Relaxed surfaces of CsNbTeO6 (Ima2)

Miller indices refer to the conventional cell with roughly a = 7.2 Å, b = 10.3 Å, c = 7.4 Å. A slab's termination, or an adsorbate's site, needn't be the most stable one. Unless it was free, the lattice is the bulk crystal's, which may come from another functional.

A (001) slab (6 Cs, 6 Nb, 36 O and 6 Te atoms), relaxed in r2SCAN with the first 22 atoms held:
54
Lattice="7.235 0 0 0 10.3189 0 0 0 27.5064" pbc="T T F"
O 4.024 1.259 11.899
O 6.828 1.259 11.899
O 0.407 9.06 11.899
O 3.211 9.06 11.899
Nb 5.426 2.517 12.511
Nb 1.809 7.802 12.511
O 4.026 3.89 12.88
O 6.827 3.89 12.88
O 0.408 6.429 12.88
O 3.209 6.429 12.88
O 1.809 4.438 14.239
Te 0 5.159 14.236
Te 3.618 5.159 14.236
O 5.426 5.881 14.239
Cs 1.809 1.268 14.295
O 5.426 1.911 14.255
O 1.809 8.408 14.255
Cs 5.426 9.051 14.295
O 4.024 3.901 15.608
O 6.828 3.901 15.608
O 0.407 6.418 15.608
O 3.211 6.418 15.608
O 5.427 3.553 7.652
O 1.81 6.765 7.652
Nb 5.427 2.458 8.975
Nb 1.81 7.861 8.975
O 3.89 1.294 9.146
O 6.963 1.292 9.145
O 0.273 9.025 9.146
O 3.346 9.026 9.145
Te 0 0 10.536
Te 3.618 0 10.536
O 5.429 3.43 10.539
O 1.811 6.889 10.539
O 1.809 0.665 10.564
O 5.426 9.654 10.564
Cs 1.809 3.828 10.688
Cs 5.426 6.491 10.688
Nb 5.426 2.796 16.405
Nb 1.808 7.523 16.405
O 4.068 1.314 16.588
O 0.451 9.005 16.588
O 6.86 1.466 16.901
O 3.243 8.853 16.901
O 1.861 0.717 17.683
O 5.479 9.601 17.683
Te 3.685 0.047 17.9
Te 0.067 10.272 17.9
O 5.282 3.524 17.991
Cs 1.927 3.758 18.048
Cs 5.545 6.56 18.048
O 1.664 6.795 17.991
O 3.819 0.389 19.641
O 0.201 9.93 19.641

A (001) slab (6 Cs, 6 Nb, 36 O and 6 Te atoms), relaxed in r2SCAN with the first 18 atoms held:
54
Lattice="7.235 0 0 0 10.3189 0 0 0 26.1934" pbc="T T F"
O 4.024 1.259 11.899
O 6.828 1.259 11.899
O 0.407 9.06 11.899
O 3.211 9.06 11.899
Nb 5.426 2.517 12.511
Nb 1.809 7.802 12.511
O 4.026 3.89 12.88
O 6.827 3.89 12.88
O 0.408 6.429 12.88
O 3.209 6.429 12.88
O 1.809 4.438 14.239
Te 0 5.159 14.236
Te 3.618 5.159 14.236
O 5.426 5.881 14.239
Cs 1.809 1.268 14.295
O 5.426 1.911 14.255
O 1.809 8.408 14.255
Cs 5.426 9.051 14.295
O 4.683 3.666 7.562
O 6.17 3.666 7.562
O 1.065 6.653 7.562
O 2.552 6.653 7.562
Nb 5.426 2.541 8.928
Nb 1.809 7.778 8.928
O 3.965 1.28 9.155
O 6.887 1.28 9.155
O 0.348 9.039 9.155
O 3.27 9.039 9.155
Te 0 0 10.53
Te 3.618 0 10.53
O 5.426 3.412 10.519
O 1.809 6.907 10.519
O 1.809 0.694 10.557
Cs 1.809 3.808 10.634
Cs 5.426 6.511 10.634
O 5.426 9.625 10.557
O 4.008 3.913 15.605
O 6.845 3.913 15.605
O 0.39 6.406 15.605
O 3.227 6.406 15.605
Nb 5.426 2.728 16.363
Nb 1.809 7.591 16.363
O 4.052 1.321 16.659
O 6.8 1.321 16.659
O 0.435 8.998 16.659
O 3.183 8.998 16.659
O 1.809 0.812 17.735
Cs 1.809 3.857 17.713
Cs 5.426 6.462 17.713
O 5.426 9.507 17.735
Te 0 0 17.93
Te 3.618 0 17.93
O 5.426 3.408 17.992
O 1.809 6.911 17.992

A (011) slab (4 Cs, 4 Nb, 24 O and 4 Te atoms), relaxed in r2SCAN with the first 12 atoms held:
36
Lattice="7.235 0 0 3.6175 6.3541 0 0 0 28.4259" pbc="T T F"
Cs 5.426 3.018 12.351
Nb 1.809 0.778 13.112
Cs 9.044 5.078 13.831
O 3.209 1.678 14.213
O 7.643 1.678 14.213
O 5.426 5.623 14.174
O 5.426 1.33 15.636
O 4.026 3.739 15.695
O 6.827 3.739 15.695
Te 3.618 1.917 16.055
Te 7.235 1.917 16.055
Nb 5.426 5.07 16.197
O 7.597 6.064 8.117
O 5.127 5.754 9.51
O 2.928 1.836 9.641
O 7.398 1.786 9.667
Te 7.054 6.308 9.793
O 2.93 4.543 10.007
Nb 8.818 3.08 10.224
Te 10.684 6.346 10.184
O 7.45 4.465 10.341
O 5.265 0.529 10.495
O 2.986 0.187 11.699
O 0.226 0.084 11.986
O 1.661 2.638 11.958
O 0.418 0.068 16.305
O 3.211 0.059 16.351
O 1.792 2.511 16.44
O 4.039 2.131 17.848
O 6.871 1.914 17.91
O 5.289 4.708 18.041
Cs 9.136 5.25 18.207
Nb 5.762 3.089 19.109
Cs 2.112 1.316 19.922
O 7.189 3.758 19.939
O 4.769 2.446 20.419

A (130) slab (8 Cs, 8 Nb, 48 O and 8 Te atoms), relaxed in r2SCAN with the first 28 atoms held:
72
Lattice="7.4176 0 0 -3.7088 12.0166 0 0 0 28.816" pbc="T T F"
O 3.671 5.132 12.487
O -1.412 6.672 12.509
O 1.315 6.678 12.5
Cs 0.002 1.015 12.723
Nb 1.928 4.872 13.034
O -0.053 8.91 12.967
Nb 5.637 4.818 13.149
Te -0.056 10.853 13.092
O 3.656 0.78 13.216
Cs 3.711 8.675 13.46
O 2.296 3.017 13.674
O 5.024 3.011 13.683
O -0.037 4.558 13.696
O -1.412 10.677 14.413
O 1.315 10.68 14.403
Te 3.653 2.104 14.645
O 2.296 5.547 14.876
O 5.024 5.544 14.887
O 2.296 1.19 15.616
O 5.024 1.196 15.607
O 3.671 11.666 15.594
Cs 0.002 7.549 15.829
O 3.656 3.427 16.073
Nb 1.928 11.406 16.141
Te 3.653 5.371 16.198
O 3.656 7.314 16.323
Nb -1.781 11.352 16.255
Cs 0.002 3.193 16.567
O -2.163 9.456 8.038
Te 0.021 1.118 8.551
O 1.309 4.179 8.689
O 6.058 4.248 8.664
O 6.002 0.066 9.115
O 1.479 0.144 9.171
Cs 3.9 6.469 9.314
O 0.171 10.503 9.254
Nb -1.75 10.158 9.551
Te -0.037 4.292 9.965
O -0.074 2.234 10.06
O 0 6.245 10.108
O 3.684 10.021 10.197
Nb 1.839 10.346 10.169
Cs 3.674 2.153 10.388
O -1.383 8.461 10.535
O 1.397 8.523 10.642
O 1.314 4.11 11.327
O 6.018 4.14 11.319
Te -0.05 7.569 11.521
O -1.261 11.042 11.695
O 1.493 11.074 11.847
O -2.417 9.593 16.843
O -0.035 11.09 16.827
O 2.338 9.619 16.866
O 2.258 5.175 17.505
O 5.05 5.168 17.502
Te 3.669 8.591 17.831
O 1.269 0.163 17.977
O 6.06 0.234 17.958
O -2.323 7.733 18.693
O 2.246 7.74 18.704
Nb 1.848 5.703 19.318
Nb 5.479 5.695 19.31
O 3.693 9.939 19.276
Te 3.632 11.823 19.316
O -0.043 6.312 19.436
Cs 3.658 1.932 19.632
Cs -0.015 9.672 19.627
O 5.772 4.091 19.937
O 1.567 4.101 19.953
O 3.67 5.859 20.048
O 5.973 0.052 20.525
O 1.217 0.231 20.544
